Relaxed point defects in Te7O6F30 (P-1)

Each is one defect in a periodic cell, named by the atoms that it adds and removes. Nearby atoms may have rearranged, and its site needn't be the most stable one. Unless it was free, the lattice is the bulk crystal's, which may come from another functional.

I in place of one Te atom (F180IO36Te41, atomic moments summing to 0.9 μB), relaxed in r2SCAN+rVV10:
258
Lattice="-4.0407 -0.5882 -15.415 4.4243 -13.2114 -7.7872 -17.0141 -0.069 -0.1464" pbc="T T T"
Te -10.909 -12.693 -21.415
Te -2.441 -12.655 -21.313
F -15.198 -11.343 -20.949
F -6.703 -11.339 -20.874
F -12.247 -11.578 -20.832
F -9.67 -11.462 -20.832
F -3.771 -11.529 -20.739
F -1.188 -11.429 -20.743
F -10.874 -13.503 -19.768
F -13.943 -13.619 -19.727
F -5.47 -13.58 -19.694
F -2.407 -13.463 -19.662
F -8.066 -13.616 -19.552
F 0.464 -13.587 -19.458
F -11.158 -9.467 -19.286
F -16.849 -9.618 -19.153
F -2.653 -9.434 -19.213
F -8.341 -9.582 -19.078
F -13.756 -9.491 -19.138
F -5.25 -9.463 -19.064
Te -12.442 -8.287 -18.695
Te -3.938 -8.256 -18.624
F -16.648 -6.901 -18.443
F -8.146 -6.872 -18.373
F -11.138 -7.057 -18.266
F -13.74 -7.1 -18.162
F -2.636 -7.024 -18.198
F -15.474 -11.537 -18.084
F -5.24 -7.071 -18.095
F -12.516 -11.739 -17.965
F -9.546 -11.62 -18.009
F -6.968 -11.504 -18.01
F -4.011 -11.704 -17.892
F -1.036 -11.588 -17.935
Te -8.306 -10.388 -17.428
Te 0.201 -10.354 -17.356
F -15.545 -9.208 -16.958
O -9.672 -9.195 -16.856
F -7.036 -9.175 -16.884
O -12.401 -9.039 -16.948
O -3.895 -9.002 -16.875
O -1.166 -9.161 -16.785
F -11.134 -13.555 -16.74
F -2.627 -13.521 -16.665
F -15.185 -5.055 -16.708
F -12.591 -4.936 -16.659
F -18.19 -5.368 -16.641
F -9.682 -5.335 -16.562
F -6.703 -5.056 -16.638
F -4.101 -4.951 -16.597
Te -12.493 -12.419 -16.255
Te -3.988 -12.386 -16.181
Te -13.952 -3.799 -16.18
Te -5.46 -3.813 -16.108
F -13.878 -11.304 -15.77
F -8.24 -11.221 -15.786
F -18.185 -2.629 -15.805
F -5.373 -11.272 -15.698
O -11.189 -11.15 -15.701
F 0.269 -11.186 -15.714
F -15.336 -2.683 -15.7
F -9.697 -2.601 -15.707
O -2.683 -11.116 -15.631
Te -11.088 -9.242 -15.568
F -6.831 -2.681 -15.621
O -4.143 -2.55 -15.551
O -12.648 -2.532 -15.623
Te -2.582 -9.208 -15.497
O -10.988 -7.334 -15.434
O -2.481 -7.299 -15.363
F -16.805 -7.217 -15.437
F -8.298 -7.186 -15.359
F -13.938 -7.266 -15.349
F -5.437 -7.243 -15.277
Te -9.681 -6.069 -14.877
Te -1.174 -6.032 -14.81
F -12.486 -13.152 -14.569
F -3.981 -13.118 -14.496
F -13.951 -4.532 -14.494
F -6.986 -13.439 -14.43
F 1.521 -13.406 -14.359
F -11.041 -4.931 -14.396
F -16.956 -4.845 -14.428
F -5.462 -4.543 -14.42
F -15.14 -9.313 -14.252
O -12.504 -9.291 -14.28
F -2.534 -4.892 -14.329
F -8.448 -4.814 -14.348
O -9.777 -9.444 -14.187
F -6.635 -9.288 -14.172
O -3.998 -9.26 -14.207
F -16.606 -0.691 -14.173
O -13.968 -0.673 -14.204
O -1.27 -9.408 -14.116
O -19.704 -0.867 -14.143
O -11.241 -0.826 -14.103
F -8.139 -0.651 -14.078
O -5.5 -0.647 -14.096
Te -13.871 -8.099 -13.708
Te -5.367 -8.072 -13.633
F -9.664 -6.751 -13.167
F -15.21 -6.986 -13.124
F -12.633 -6.867 -13.125
F -4.129 -6.837 -13.056
F -1.156 -6.712 -13.099
F -8.433 -11.381 -12.972
F -6.705 -6.959 -13.049
F -11.034 -11.429 -12.871
F 0.07 -11.345 -12.903
F -18.373 -2.809 -12.913
F -9.898 -2.76 -12.887
F -14.034 -11.618 -12.801
F -2.529 -11.391 -12.799
F -12.5 -2.812 -12.789
F -5.514 -11.59 -12.689
F -15.487 -3.01 -12.675
F -3.962 -2.776 -12.696
F -6.978 -2.973 -12.605
Te -9.734 -10.196 -12.44
Te -1.228 -10.158 -12.369
Te -19.675 -1.618 -12.39
Te -11.202 -1.578 -12.356
F -13.835 -8.907 -12.058
F -8.421 -8.99 -11.995
F -5.326 -8.877 -11.983
F 0.085 -8.954 -11.926
F -11.021 -9.021 -11.847
F -2.514 -8.982 -11.777
F -14.116 -4.888 -11.572
F -5.608 -4.851 -11.502
F -11.303 -4.993 -11.366
F -16.715 -4.916 -11.423
F -8.207 -4.881 -11.355
F -2.794 -4.964 -11.291
Te -5.428 -12.293 -10.994
Te 3.045 -12.252 -10.96
Te -15.401 -3.712 -10.98
Te -6.895 -3.676 -10.91
F -12.667 -11.096 -10.656
F -9.651 -10.898 -10.744
F -1.143 -10.86 -10.674
F -11.116 -2.281 -10.661
F -4.129 -11.059 -10.561
F -14.1 -2.479 -10.55
F -6.732 -11.111 -10.463
F -5.594 -2.443 -10.48
F -2.595 -2.252 -10.55
F 1.745 -11.059 -10.437
F -16.7 -2.525 -10.446
F -8.196 -2.49 -10.378
F -15.474 -7.158 -10.25
F -12.5 -7.033 -10.293
F -9.924 -6.912 -10.3
F -6.966 -7.121 -10.181
F -3.996 -7.004 -10.224
F -1.42 -6.885 -10.226
Te -11.263 -5.798 -9.716
Te -2.759 -5.772 -9.642
O -11.131 -13.223 -9.255
F -8.491 -13.219 -9.271
F -0.025 -13.179 -9.176
O -5.389 -13.045 -9.247
O 3.073 -13.004 -9.207
F -9.994 -4.582 -9.177
O -15.36 -4.463 -9.233
O -6.853 -4.427 -9.163
O -2.662 -13.197 -9.145
O -12.632 -4.611 -9.142
O -4.125 -4.581 -9.069
F -1.489 -4.559 -9.097
F -8.182 -9.057 -9
F -14.096 -8.978 -9.02
F -5.589 -8.94 -8.952
F -18.151 -0.465 -8.991
F -11.166 -9.328 -8.929
F -2.679 -9.338 -8.855
F 0.326 -9.026 -8.921
F -12.648 -0.753 -8.853
F -9.643 -0.433 -8.92
F -4.143 -0.719 -8.78
Te -15.455 -7.839 -8.54
Te -6.949 -7.802 -8.47
F -11.193 -6.627 -8.072
F -8.332 -6.685 -7.989
O -14.149 -6.572 -7.986
F -2.692 -6.606 -8
F 0.175 -6.653 -7.912
O -5.642 -6.537 -7.915
Te -14.047 -4.663 -7.853
O -12.488 -11.32 -7.799
Te -5.542 -4.629 -7.781
O -3.983 -11.339 -7.726
F -9.801 -11.192 -7.725
O -13.947 -2.755 -7.718
F -11.257 -2.6 -7.652
F -6.934 -11.27 -7.641
F -1.295 -11.188 -7.65
F -16.899 -2.685 -7.635
O -5.441 -2.721 -7.648
F -8.389 -2.65 -7.564
F -2.752 -2.567 -7.579
F 1.554 -11.242 -7.546
Te -11.171 -10.058 -7.24
Te -2.679 -10.071 -7.17
Te -12.641 -1.485 -7.168
Te -4.136 -1.452 -7.095
F -12.53 -8.919 -6.754
F -6.948 -8.536 -6.785
F -4.04 -8.935 -6.69
F -9.929 -8.816 -6.709
F 1.561 -8.503 -6.708
F -14.002 -0.35 -6.685
F -1.446 -8.816 -6.642
O -15.464 -4.71 -6.564
F -5.496 -0.316 -6.61
O -12.734 -4.868 -6.474
F -9.594 -4.695 -6.466
O -6.958 -4.676 -6.493
O -4.23 -4.831 -6.401
F -1.085 -4.663 -6.391
Te -16.831 -3.518 -5.993
Te -8.324 -3.482 -5.922
F -12.619 -2.167 -5.458
F -15.594 -2.283 -5.414
F -4.114 -2.132 -5.384
F -11.39 -6.8 -5.255
F -9.662 -2.367 -5.34
F -7.084 -2.251 -5.341
F -1.157 -2.335 -5.264
F -13.994 -6.847 -5.152
F -2.891 -6.77 -5.187
F -5.492 -6.812 -5.083
F -8.485 -6.998 -4.976
F 0.018 -6.969 -4.906
Te -12.692 -5.615 -4.725
Te -4.189 -5.583 -4.654
F -11.379 -4.408 -4.285
F -8.289 -4.288 -4.272
F -2.874 -4.379 -4.211
F 0.219 -4.253 -4.196
F -13.977 -4.436 -4.137
F -5.472 -4.403 -4.063
F -17.096 -0.286 -3.892
F -8.563 -0.256 -3.797
F -14.223 -0.407 -3.688
F -11.16 -0.29 -3.656
F -5.756 -0.367 -3.581
F -2.689 -0.25 -3.623
F -15.442 -2.441 -2.608
F -12.86 -2.34 -2.612
F -9.927 -2.532 -2.476
F -6.96 -2.408 -2.517
F -4.384 -2.292 -2.517
F -1.437 -2.527 -2.399
Te -14.19 -1.215 -2.037
Te -5.721 -1.178 -1.933
Te -8.507 -0.035 -0.074
I -0.001 -0.001 -0.001

I in place of one Te atom (F90IO18Te20, charge +1), relaxed in HSE06:
129
Lattice="7.0042 -4.0001 7.7054 7.0463 8.6576 0.1507 -11.4706 4.5539 7.6365" pbc="T T T"
Te 1.428 3.172 0.699
F 2.648 4.417 1.222
O 1.265 -0.208 1.352
O 5.662 8.615 1.392
F -1.53 2.347 2.412
F 1.421 2.462 2.38
F 4.403 2.284 2.509
F 1.185 6.487 2.665
F 7.104 6.476 2.825
F 4.101 6.27 2.975
Te 8.389 7.687 3.293
F 2.634 0.254 3.528
F 1.202 8.868 3.629
F 4.34 8.977 3.62
F 0.06 0.206 3.692
F -3.044 4.37 3.985
F 5.471 4.411 4.067
F -0.223 4.232 4.194
F 2.89 4.366 4.213
F 8.282 4.285 4.289
Te -4.315 5.547 4.583
Te 4.187 5.572 4.667
F -0.015 6.968 4.889
F -3.024 6.777 5.008
F 8.487 6.989 4.969
F 4.37 -1.884 5.142
F 5.485 6.804 5.075
F 1.14 2.32 5.25
F 2.896 6.753 5.193
F -4.386 2.096 5.301
F -1.418 2.212 5.252
F 7.089 2.24 5.344
F -0.306 10.955 5.339
F 4.112 2.118 5.379
Te -0.186 3.435 5.84
Te 8.308 3.474 5.929
Te -1.627 12.054 5.927
F -7.462 4.639 6.33
O -4.253 4.812 6.325
O -1.545 4.615 6.424
F 1.077 4.641 6.377
O 4.248 4.835 6.404
O 6.954 4.647 6.516
F 9.58 4.678 6.467
F 2.916 0.189 6.558
F 5.49 0.326 6.611
F 1.452 8.831 6.629
F -4.461 8.959 6.612
F -0.098 -0.146 6.655
F 8.388 -0.132 6.722
F -1.561 8.497 6.732
F 4.035 8.954 6.679
Te -4.368 1.423 7.006
Te 4.129 1.454 7.087
F -5.753 2.529 7.482
F -0.122 2.605 7.472
F 2.743 2.55 7.566
F 8.393 2.632 7.557
O -3.085 2.696 7.561
O 5.412 2.726 7.641
F -1.592 11.255 7.569
O -4.535 11.356 7.65
F 11.276 2.606 7.664
Te -2.956 4.589 7.699
O 7.117 -2.147 7.84
Te 5.536 4.621 7.793
F -8.696 6.597 7.836
I -4.424 13.209 7.785
F 4.174 -2.049 7.917
O -2.832 6.484 7.851
O 5.665 6.514 7.93
F -5.812 6.579 7.935
F -0.163 6.66 7.924
F 2.702 6.605 8.019
F 8.333 6.681 8.008
Te -1.548 7.755 8.406
Te 6.948 7.787 8.484
F -1.455 0.256 8.812
F 4.141 0.714 8.761
F -5.799 9.338 8.771
F 2.678 9.356 8.835
F 7.044 0.253 8.877
F 1.127 0.379 8.861
F -2.909 8.884 8.883
F -0.335 9.02 8.935
F -7 4.533 9.024
O -4.374 4.562 8.976
O -1.668 4.375 9.087
F 1.503 4.568 9.114
O 4.125 4.595 9.067
O 6.833 4.398 9.166
F 10.042 4.571 9.16
Te 4.208 -2.844 9.561
Te -5.727 5.736 9.563
Te 2.766 5.775 9.651
F 2.888 -1.742 10.146
F -4.507 6.969 10.148
F -1.531 7.09 10.113
F 1.439 6.89 10.241
F 3.997 6.999 10.238
F 6.966 7.115 10.189
F -0.316 2.457 10.298
F -2.905 2.406 10.416
F -1.784 11.097 10.35
F -5.908 2.219 10.522
F 5.604 2.433 10.484
F 2.596 2.243 10.602
Te -1.607 3.638 10.824
Te 6.895 3.664 10.908
F -5.702 4.924 11.202
F -0.31 4.843 11.278
F 2.803 4.978 11.297
F -2.89 4.8 11.425
F 5.624 4.841 11.506
F 2.515 8.996 11.796
F -1.761 0.236 11.869
F 1.379 0.343 11.862
F -0.059 8.959 11.965
Te -5.808 1.521 12.198
F -1.52 2.94 12.516
F -4.518 2.728 12.663
F 1.395 2.724 12.826
F -1.821 6.927 12.983
F 1.152 6.749 13.115
F 4.111 6.864 13.075
O -3.08 0.594 14.099
O 1.315 9.416 14.138
F -0.064 4.787 14.273
Te 1.154 6.036 14.794

I in place of one Te atom (F90IO18Te20, charge -1), relaxed in HSE06:
129
Lattice="7.0042 -4.0001 7.7054 7.0463 8.6576 0.1507 -11.4706 4.5539 7.6365" pbc="T T T"
Te 1.398 3.258 0.697
F 2.649 4.482 1.25
O 1.376 -0.202 1.484
O 5.54 8.626 1.496
Te -2.835 1.137 1.905
F 1.429 2.584 2.407
F 4.411 2.272 2.522
F -1.612 2.382 2.484
F 1.208 6.535 2.7
F 7.141 6.489 2.901
F 4.099 6.297 2.981
Te 1.403 -0.947 3.183
F 2.715 0.218 3.73
F 1.156 8.915 3.673
F 4.179 9.044 3.732
F 0.111 0.21 3.798
F -2.992 4.378 3.985
F 5.47 4.422 4.069
F -0.213 4.258 4.212
F 2.894 4.385 4.226
F 8.259 4.287 4.275
Te -4.299 5.52 4.569
Te 4.194 5.592 4.663
F -0.032 6.985 4.896
F 4.326 -1.829 5.006
F -3.03 6.77 5.003
F 8.479 6.979 5.02
F 5.479 6.821 5.1
F 2.893 6.757 5.208
F -4.381 2.097 5.313
F -1.4 2.215 5.273
F 1.165 2.346 5.269
F -0.259 10.911 5.337
F 4.117 2.126 5.4
F 7.083 2.27 5.356
Te -0.174 3.446 5.848
Te 8.326 3.496 5.92
F -7.295 4.569 6.258
O -4.24 4.787 6.31
O -1.537 4.614 6.436
F 1.082 4.659 6.392
F 9.592 4.705 6.44
O 4.255 4.844 6.4
O 6.961 4.668 6.514
F 2.918 0.197 6.598
F 5.503 0.327 6.616
F -4.512 8.773 6.561
F 1.479 8.809 6.631
F -0.107 -0.121 6.659
F 8.463 0.032 6.736
F -1.576 8.473 6.697
F 4.056 8.951 6.678
Te -4.354 1.412 7.01
Te 4.148 1.45 7.103
F -5.735 2.506 7.505
F -0.101 2.618 7.484
F -1.532 11.245 7.514
F 11.263 2.509 7.626
F 2.765 2.555 7.583
O -3.07 2.687 7.558
O 5.426 2.735 7.644
F 8.4 2.687 7.56
O -4.548 11.192 7.632
Te -2.959 4.582 7.704
O 7.127 -1.972 7.846
Te 5.547 4.627 7.781
O -2.841 6.475 7.838
F -5.812 6.52 7.919
O 5.663 6.522 7.93
F -8.684 6.701 7.859
F -0.18 6.657 7.903
F 4.103 -2.027 7.972
F 2.689 6.589 8.001
F 8.33 6.691 7.977
Te -1.564 7.762 8.379
Te 6.954 7.789 8.477
F -5.87 9.181 8.743
F -1.448 0.256 8.817
F 4.163 0.737 8.785
F 2.707 9.328 8.831
F 1.129 0.386 8.858
F 7.097 0.45 8.909
F -2.921 8.883 8.863
F -0.335 9.015 8.886
F -7.007 4.502 9.041
O -4.375 4.54 8.969
O -1.67 4.37 9.087
F 1.507 4.55 9.097
O 4.127 4.596 9.051
O 6.831 4.417 9.172
F 9.896 4.63 9.23
Te -5.742 5.713 9.561
Te 2.764 5.765 9.638
F -4.501 6.939 10.126
F -1.536 7.087 10.083
F 2.849 -1.712 10.163
F 1.423 6.864 10.215
F 3.988 6.999 10.208
F 6.983 7.101 10.173
F -0.304 2.458 10.277
F -2.89 2.388 10.386
F -5.899 2.227 10.463
F 5.617 2.442 10.485
F -1.738 11.044 10.479
F 2.622 2.229 10.59
Te -1.607 3.62 10.824
Te 6.89 3.689 10.914
F -5.678 4.923 11.206
F -0.31 4.829 11.263
F 2.804 4.957 11.276
F -2.887 4.785 11.42
F 5.587 4.837 11.495
F -1.562 0.157 11.744
F 2.468 8.997 11.687
F 1.438 0.292 11.806
F -0.133 8.993 11.767
Te 1.181 10.159 12.301
F -1.51 2.912 12.504
F -4.552 2.721 12.575
F 1.38 2.669 12.786
F 4.204 6.831 12.993
F -1.829 6.937 12.954
F 1.143 6.635 13.073
Te 5.427 8.074 13.576
O -2.944 0.594 13.965
O 1.211 9.422 14.006
F -0.065 4.729 14.235
Te 1.185 5.958 14.783
I -4.459 0.557 15.334
